Relaxed surfaces of CaCO3 (R-3c)

Miller indices refer to the conventional cell with roughly a = 5.0 Å, c = 17.0 Å. A slab's termination, or an adsorbate's site, needn't be the most stable one. Unless it was free, the lattice is the bulk crystal's, which may come from another functional.

A (10-14) slab (8 C, 8 Ca and 24 O atoms), relaxed in r2SCAN:
40
Lattice="5.0024 0 0 0 8.0847 0 0 0 25.6721" pbc="T T F"
O 4.191 0.047 7.598
O 0.811 4.089 7.598
O 1.26 0.683 8.168
O 3.742 4.725 8.168
C 4.973 0.782 8.268
Ca 2.489 2.715 8.341
C 0.03 4.825 8.268
Ca 2.513 6.758 8.341
O 4.487 1.688 9.072
O 0.515 5.73 9.072
O 1.907 3.088 10.545
O 3.096 7.131 10.545
Ca 4.999 1.934 11.326
C 2.51 3.916 11.326
O 3.793 3.959 11.346
Ca 0.003 5.976 11.326
O 1.209 8.001 11.346
C 2.493 7.959 11.326
O 3.177 0.648 12.09
O 1.825 4.69 12.09
O 0.676 2.193 13.582
O 4.327 6.236 13.582
Ca 2.498 0.907 14.346
O 3.71 2.925 14.326
C 4.994 2.967 14.346
Ca 2.505 4.95 14.346
C 0.008 7.01 14.346
O 1.292 6.968 14.326
O 0.594 3.796 15.127
O 4.408 7.838 15.127
O 1.986 1.154 16.6
O 3.017 5.196 16.6
Ca 4.991 0.126 17.331
Ca 0.012 4.168 17.331
C 2.472 2.059 17.404
C 2.531 6.101 17.404
O 3.761 2.159 17.504
O 1.241 6.201 17.504
O 1.69 2.795 18.074
O 3.312 6.837 18.074

A (10-17) slab (20 C, 20 Ca and 60 O atoms), relaxed in r2SCAN with the first 34 atoms held:
100
Lattice="10.0048 0 0 -2.5012 11.5836 0 0 0 25.628" pbc="T T F"
C 2.501 1.951 11.227
O 3.787 1.951 11.227
C 7.504 1.951 11.227
O 8.79 1.951 11.227
O 0.643 8.661 11.741
O 5.646 8.661 11.741
Ca 0 0 11.756
Ca 5.002 0 11.756
O 1.858 2.923 11.771
O 6.86 2.923 11.771
O -1.286 9.633 12.285
C 0 9.633 12.285
O 3.716 9.633 12.285
C 5.002 9.633 12.285
O -0.643 4.759 12.799
O 4.359 4.759 12.799
Ca 2.501 7.682 12.814
Ca 7.504 7.682 12.814
O 0.643 10.605 12.829
O 5.646 10.605 12.829
C 0 5.731 13.343
O 1.286 5.731 13.343
C 5.002 5.731 13.343
O 6.289 5.731 13.343
O 0.643 0.858 13.857
O 5.646 0.858 13.857
Ca 2.501 3.781 13.872
Ca 7.504 3.781 13.872
O -0.643 6.703 13.887
O 4.359 6.703 13.887
C 0 1.83 14.401
O 3.716 1.83 14.401
C 5.002 1.83 14.401
O 8.719 1.83 14.401
O 1.137 1.343 7.572
O 3.783 1.143 7.666
O 5.999 0.962 7.78
C 4.957 1.606 8.002
Ca 2.673 3.099 7.974
O 8.98 1.581 8.124
C 0.146 2.004 8.094
O 4.941 2.796 8.541
O 6.413 9.18 8.463
O 0.479 3.174 8.596
O -1.343 9.237 8.621
Ca -0.173 11.301 8.712
Ca 5.145 11.45 8.729
O 1.704 8.64 8.767
C 7.492 9.699 8.893
C 2.399 9.593 9.241
O 3.693 9.565 9.211
O 3.168 4.834 9.523
O 7.418 10.794 9.589
O 8.505 5.411 9.677
Ca -0.093 7.594 9.72
Ca 5.099 7.768 9.725
O 1.807 10.624 9.766
O 6.276 5.687 9.861
C 7.488 6.078 10.032
O 1.296 5.808 10.244
C 2.575 5.783 10.168
Ca 5.066 3.847 10.596
O 7.68 7.254 10.561
O 1.86 0.992 10.655
O 6.874 0.958 10.71
Ca -0.057 3.901 10.665
O 3.275 6.699 10.738
O 5.633 2.823 14.918
O 6.73 8.665 14.89
O 0.641 2.788 14.973
Ca 0.057 11.463 14.963
Ca 4.939 11.517 15.032
O 2.325 8.11 15.067
O -1.296 9.556 15.384
C 7.43 9.581 15.46
C 2.516 9.287 15.596
O 3.729 9.677 15.766
O 8.198 4.74 15.862
Ca 4.906 7.596 15.902
Ca 0.093 7.77 15.908
O 2.587 4.57 16.039
O 1.5 9.954 15.951
O 6.837 10.53 16.105
O 6.312 5.8 16.417
C 7.606 5.771 16.387
C 2.513 5.665 16.735
Ca 4.86 3.914 16.899
Ca 0.173 4.063 16.916
O 8.301 6.724 16.861
O 2.022 0.607 17.032
O 1.343 6.127 17.007
O 7.565 0.985 17.087
O 3.592 6.184 17.165
C 2.355 1.777 17.534
O 3.526 2.199 17.504
C 7.549 2.175 17.626
Ca 9.833 0.682 17.654
O 6.507 2.819 17.848
O 8.723 2.637 17.962
O 1.365 2.437 18.056
